Relaxed surfaces of La3Ba2As3S2 (I4/mmm)

Miller indices refer to the conventional cell with roughly a = 4.4 Å, c = 31.4 Å. A slab's termination, or an adsorbate's site, needn't be the most stable one. Unless it was free, the lattice is the bulk crystal's, which may come from another functional.

A (001) slab (3 As, 2 Ba, 3 La and 2 S atoms), relaxed in r2SCAN+rVV10:
10
Lattice="4.4153 0 0 0 4.4153 0 0 0 28.3536" pbc="T T F"
Ba 0 0 7.945
S 2.208 2.208 8.097
As 0 0 11.123
La 2.208 2.208 11.087
La 0 0 14.177
As 2.208 2.208 14.177
As 0 0 17.23
La 2.208 2.208 17.267
S 2.208 2.208 20.257
Ba 0 0 20.408

A (110) slab (12 As, 8 Ba, 12 La and 8 S atoms), relaxed in r2SCAN+rVV10:
40
Lattice="6.2442 0 0 -3.1221 15.7007 0 0 0 25.1663" pbc="T T F"
S 3.122 6.098 7.849
Ba 0 6.254 7.798
Ba 3.122 9.447 7.798
S 0 9.603 7.849
La 0 0 8.047
As 3.122 0 7.975
As 0 3.027 8.01
As 3.122 12.674 8.01
La 3.122 3.072 8.061
La 0 12.629 8.061
As 0 0 11.045
La 3.122 0 11.049
La 0 3.117 11.026
As 3.122 3.067 11.036
S 0 6.169 10.958
Ba 3.122 6.303 10.991
Ba 0 9.397 10.991
S 3.122 9.532 10.958
As 0 12.634 11.036
La 3.122 12.584 11.026
La 0 0 14.117
As 3.122 0 14.121
As 0 3.067 14.13
La 3.122 3.117 14.14
La 0 12.584 14.14
As 3.122 12.634 14.13
S 3.122 6.169 14.208
Ba 0 6.303 14.175
Ba 3.122 9.397 14.175
S 0 9.532 14.208
La 3.122 0 17.119
La 0 3.072 17.106
La 3.122 12.629 17.106
As 0 0 17.191
As 3.122 3.027 17.156
As 0 12.674 17.156
S 0 6.098 17.317
S 3.122 9.603 17.317
Ba 3.122 6.254 17.369
Ba 0 9.447 17.369

A (114) slab (12 As, 8 Ba, 12 La and 8 S atoms), relaxed in r2SCAN+rVV10:
40
Lattice="6.2442 0 0 3.1221 16.8969 0 0 0 29.1425" pbc="T T F"
Ba 3.122 6.864 7.788
S 6.244 7.034 7.892
La 6.244 9.593 9.195
As 3.122 9.652 9.165
La 3.122 12.363 10.414
As 6.244 12.405 10.355
Ba 6.244 5.48 10.553
S 3.122 5.646 10.616
As 3.122 15.099 11.588
La 6.244 15.131 11.666
La 3.122 8.325 11.903
As 6.244 8.357 11.927
S 3.122 1.009 12.636
Ba 6.244 1.131 12.672
As 3.122 11.172 13.169
La 6.244 11.167 13.17
Ba 3.122 4.11 13.419
S 6.244 4.246 13.536
La 3.122 14.012 14.41
As 6.244 13.982 14.401
As 3.122 7.121 14.742
La 6.244 7.09 14.733
S 3.122 16.856 15.606
Ba 3.122 0.096 15.724
La 3.122 9.935 15.973
As 6.244 9.93 15.973
Ba 6.244 3.075 16.47
S 3.122 3.196 16.507
As 3.122 12.745 17.216
La 6.244 12.777 17.24
La 3.122 5.971 17.476
As 6.244 6.003 17.554
S 6.244 15.457 18.526
Ba 3.122 15.622 18.59
La 6.244 8.74 18.728
As 3.122 8.697 18.787
La 3.122 11.51 19.948
As 6.244 11.45 19.977
S 3.122 14.068 21.25
Ba 6.244 14.238 21.354

A (113) slab (21 As, 14 Ba, 21 La and 14 S atoms), relaxed in r2SCAN+rVV10:
70
Lattice="6.2442 0 0 3.1221 32.7686 0 0 0 28.3638" pbc="T T F"
Ba 6.244 24.471 7.767
S 3.122 24.647 7.862
La 3.122 27.315 8.922
As 6.244 27.374 8.885
Ba 3.122 7.633 9.193
S 6.244 7.805 9.295
As 3.122 30.226 9.822
La 6.244 30.187 9.882
As 3.122 10.507 10.343
La 6.244 10.442 10.382
Ba 3.122 23.336 10.648
S 6.244 23.507 10.692
As 3.122 0.255 10.8
La 6.244 0.294 10.876
La 3.122 13.329 11.343
As 6.244 13.367 11.279
S 6.244 3.157 11.59
Ba 3.122 3.28 11.591
La 6.244 26.294 11.729
As 3.122 26.329 11.754
Ba 6.244 6.34 12.072
S 3.122 6.499 12.135
As 3.122 16.164 12.275
La 6.244 16.205 12.354
La 3.122 29.244 12.732
As 6.244 29.251 12.732
S 6.244 19.042 13.123
La 3.122 9.433 13.183
As 6.244 9.454 13.196
Ba 3.122 19.168 13.184
Ba 6.244 22.217 13.621
S 3.122 22.351 13.732
As 3.122 32.165 13.703
La 6.244 32.194 13.705
As 3.122 12.368 14.182
La 6.244 12.368 14.182
S 3.122 2.386 14.632
Ba 6.244 2.52 14.743
La 3.122 25.312 14.658
As 6.244 25.34 14.661
Ba 3.122 5.569 15.18
S 6.244 5.695 15.241
La 3.122 15.304 15.181
As 6.244 15.283 15.167
As 3.122 28.255 15.631
La 6.244 28.261 15.632
La 6.244 8.532 16.01
As 3.122 8.573 16.089
S 3.122 18.238 16.229
Ba 6.244 18.397 16.292
La 3.122 31.212 16.635
As 6.244 31.176 16.61
Ba 3.122 21.457 16.772
S 6.244 21.58 16.774
La 3.122 11.408 17.021
As 6.244 11.37 17.085
La 6.244 24.443 17.487
As 3.122 24.482 17.564
S 6.244 1.23 17.672
Ba 3.122 1.401 17.716
As 3.122 14.23 18.021
La 6.244 14.295 17.982
La 3.122 27.318 18.482
As 6.244 27.279 18.542
S 6.244 16.932 19.069
Ba 3.122 17.104 19.171
La 6.244 30.191 19.441
As 3.122 30.132 19.479
S 3.122 0.09 20.502
Ba 6.244 0.266 20.597

A (113) slab (33 As, 22 Ba, 33 La and 22 S atoms), relaxed in r2SCAN+rVV10:
110
Lattice="6.2442 0 0 3.1221 32.7686 0 0 0 34.3475" pbc="T T F"
Ba 6.244 24.431 7.822
S 3.122 24.612 7.905
As 6.244 27.325 8.948
La 3.122 27.268 8.982
Ba 3.122 7.625 9.251
S 6.244 7.791 9.353
As 3.122 30.183 9.841
La 6.244 30.142 9.906
As 3.122 10.469 10.441
La 6.244 10.408 10.475
Ba 3.122 23.329 10.706
As 3.122 0.231 10.757
La 6.244 0.257 10.819
S 6.244 23.5 10.751
As 6.244 13.342 11.313
S 6.244 3.167 11.432
Ba 3.122 3.296 11.445
La 3.122 13.301 11.381
As 3.122 26.308 11.832
La 6.244 26.276 11.809
Ba 6.244 6.349 12.128
S 3.122 6.497 12.174
As 3.122 16.155 12.246
La 6.244 16.184 12.307
La 3.122 29.227 12.769
As 6.244 29.237 12.767
S 6.244 19.087 12.949
Ba 3.122 19.211 12.991
La 3.122 9.422 13.283
As 6.244 9.443 13.306
Ba 6.244 22.258 13.674
As 3.122 32.149 13.672
La 6.244 32.189 13.674
S 3.122 22.394 13.76
As 3.122 12.373 14.233
La 6.244 12.374 14.238
S 3.122 2.381 14.448
Ba 6.244 2.495 14.51
La 3.122 25.339 14.761
As 6.244 25.367 14.773
La 3.122 15.339 15.159
As 6.244 15.297 15.153
Ba 3.122 5.492 15.264
S 6.244 5.629 15.308
As 3.122 28.303 15.696
La 6.244 28.302 15.698
S 3.122 18.282 15.98
Ba 6.244 18.407 16.031
La 6.244 8.508 16.225
As 3.122 8.56 16.246
As 6.244 31.227 16.621
La 3.122 31.279 16.643
Ba 3.122 21.406 16.804
S 6.244 21.539 16.828
La 3.122 11.476 17.174
As 6.244 11.476 17.174
S 6.244 1.413 17.52
Ba 3.122 1.546 17.544
La 6.244 24.442 17.704
As 3.122 24.494 17.727
As 3.122 14.393 18.101
La 6.244 14.444 18.122
Ba 6.244 4.545 18.317
S 3.122 4.67 18.368
La 3.122 27.419 18.65
As 6.244 27.418 18.651
S 6.244 17.323 19.039
Ba 3.122 17.46 19.083
La 3.122 7.614 19.188
As 6.244 7.655 19.195
As 3.122 30.354 19.575
La 6.244 30.381 19.586
Ba 6.244 20.457 19.837
S 3.122 20.571 19.899
As 3.122 10.579 20.115
La 6.244 10.578 20.109
S 3.122 0.558 20.587
Ba 6.244 0.694 20.673
La 3.122 23.531 20.674
As 6.244 23.572 20.676
As 6.244 13.509 21.042
La 3.122 13.531 21.064
Ba 3.122 3.741 21.357
S 6.244 3.865 21.399
As 3.122 26.484 21.581
La 6.244 26.494 21.579
La 6.244 6.769 22.04
As 3.122 6.797 22.101
S 3.122 16.456 22.173
Ba 6.244 16.603 22.219
La 3.122 29.444 22.538
As 6.244 29.413 22.515
Ba 3.122 19.656 22.903
S 6.244 19.785 22.916
As 6.244 9.61 23.034
La 3.122 9.652 22.967
La 6.244 22.695 23.528
As 3.122 22.721 23.591
S 3.122 32.221 23.597
Ba 6.244 32.392 23.641
As 3.122 12.483 23.906
La 6.244 12.544 23.872
La 3.122 25.578 24.442
As 6.244 25.538 24.507
S 6.244 15.161 24.995
Ba 3.122 15.327 25.097
As 3.122 28.396 25.4
La 6.244 28.453 25.365
S 6.244 31.109 26.442
Ba 3.122 31.29 26.526

A (112) slab (12 As, 8 Ba, 12 La and 8 S atoms), relaxed in r2SCAN+rVV10:
40
Lattice="6.2442 0 0 0 16.0082 0 0 0 27.4348" pbc="T T F"
Ba 0 8.98 7.717
S 3.122 9.155 7.808
As 0 11.939 8.617
La 3.122 11.88 8.653
As 3.122 14.884 9.227
La 0 14.851 9.293
As 0 1.764 9.9
La 3.122 1.803 9.963
S 3.122 4.744 10.387
Ba 0 4.874 10.381
Ba 3.122 7.981 10.71
S 0 8.139 10.738
La 0 11.155 11.537
As 3.122 11.179 11.558
As 0 14.188 12.213
La 3.122 14.188 12.221
La 0 1.233 12.883
As 3.122 1.176 12.874
S 0 4.216 13.458
Ba 3.122 4.345 13.52
Ba 0 7.4 13.915
S 3.122 7.53 13.977
La 3.122 10.513 14.552
As 0 10.57 14.561
La 0 13.566 15.214
As 3.122 13.566 15.221
As 0 0.567 15.877
La 3.122 0.59 15.898
S 3.122 3.607 16.697
Ba 0 3.765 16.724
S 0 7.001 17.048
Ba 3.122 6.871 17.054
La 0 9.943 17.472
As 3.122 9.982 17.535
La 3.122 12.903 18.142
As 0 12.87 18.208
As 3.122 15.815 18.818
La 0 15.874 18.781
S 0 2.591 19.627
Ba 3.122 2.766 19.718

A (115) slab (24 As, 16 Ba, 24 La and 16 S atoms), relaxed in r2SCAN+rVV10 with the first 46 atoms held:
80
Lattice="6.2442 0 0 3.1221 35.0677 0 0 0 31.1733" pbc="T T F"
As 3.122 23.997 12.132
La 6.244 23.966 12.117
S 6.244 3 12.153
S 3.122 33.619 13.428
La 6.244 5.738 13.514
As 3.122 5.768 13.529
As 6.244 12.622 13.45
La 3.122 12.652 13.465
Ba 6.244 19.718 13.491
La 3.122 26.729 13.49
As 6.244 26.729 13.49
Ba 6.244 33.739 13.488
S 3.122 19.839 13.551
S 3.122 15.39 14.826
As 3.122 29.461 14.848
Ba 6.244 1.49 14.889
S 3.122 1.61 14.949
La 3.122 8.5 14.888
As 6.244 8.5 14.888
Ba 6.244 15.51 14.886
La 3.122 22.577 14.912
As 6.244 22.607 14.927
La 6.244 29.491 14.863
As 3.122 11.232 16.246
S 6.244 32.229 16.224
La 3.122 4.348 16.31
As 6.244 4.378 16.325
La 6.244 11.262 16.261
Ba 3.122 18.329 16.287
S 6.244 18.449 16.347
As 3.122 25.339 16.286
La 6.244 25.339 16.286
Ba 3.122 32.349 16.284
S 6.244 14 17.622
As 6.244 28.071 17.644
Ba 3.122 0.1 17.685
S 6.244 0.22 17.745
As 3.122 7.11 17.683
La 6.244 7.11 17.683
Ba 3.122 14.121 17.682
As 3.122 21.217 17.723
La 6.244 21.187 17.708
La 3.122 28.101 17.659
As 6.244 9.842 19.042
S 3.122 30.839 19.02
La 3.122 9.873 19.057
Ba 6.244 22.719 7.971
S 3.122 22.881 8.084
Ba 6.244 4.434 9.394
S 3.122 4.646 9.47
La 3.122 25.379 9.486
As 6.244 25.456 9.465
Ba 3.122 21.14 10.667
S 6.244 21.322 10.726
La 6.244 28.12 10.832
As 3.122 28.169 10.783
La 3.122 7.142 10.871
As 6.244 7.2 10.856
Ba 3.122 2.951 12.05
As 3.122 9.934 12.156
La 6.244 9.873 12.219
La 3.122 30.85 12.226
As 6.244 30.829 12.159
La 6.244 2.989 18.947
As 3.122 3.01 19.015
As 6.244 23.905 19.018
La 3.122 23.966 18.954
Ba 6.244 30.888 19.123
La 3.122 5.719 20.342
As 3.122 26.639 20.317
La 6.244 26.697 20.302
As 6.244 5.67 20.391
S 3.122 12.517 20.447
Ba 6.244 12.699 20.506
As 3.122 8.383 21.708
La 6.244 8.46 21.687
S 6.244 29.193 21.703
Ba 3.122 29.405 21.779
S 6.244 10.958 23.09
Ba 3.122 11.12 23.202

A (116) slab (12 As, 8 Ba, 12 La and 8 S atoms), relaxed in r2SCAN+rVV10 with the first 24 atoms held:
40
Lattice="6.2442 0 0 0 18.2823 0 0 0 30.2752" pbc="T T F"
La 0 4.436 12.217
As 3.122 4.465 12.234
As 0 11.305 12.679
La 3.122 11.335 12.696
Ba 0 0.096 13.263
S 3.122 0.211 13.331
As 0 7.086 13.797
La 3.122 7.086 13.797
S 3.122 13.96 14.262
Ba 0 14.076 14.331
La 3.122 2.837 14.898
As 0 2.866 14.915
La 0 9.735 15.377
As 3.122 9.706 15.36
Ba 3.122 16.778 15.944
S 0 16.894 16.013
La 0 5.486 16.478
As 3.122 5.486 16.478
S 0 12.361 16.944
Ba 3.122 12.476 17.013
La 0 1.237 17.579
As 3.122 1.266 17.596
As 0 8.106 18.041
La 3.122 8.135 18.059
Ba 0 3.493 7.984
S 3.122 3.65 8.108
La 3.122 6.031 9.696
As 0 6.111 9.677
Ba 3.122 1.726 10.56
S 0 1.905 10.628
La 0 8.661 11.243
As 3.122 8.724 11.188
La 3.122 3.911 19.032
As 0 3.848 19.087
S 3.122 10.667 19.647
Ba 0 10.845 19.715
La 0 6.541 20.579
As 3.122 6.461 20.598
S 0 8.921 22.167
Ba 3.122 9.079 22.291
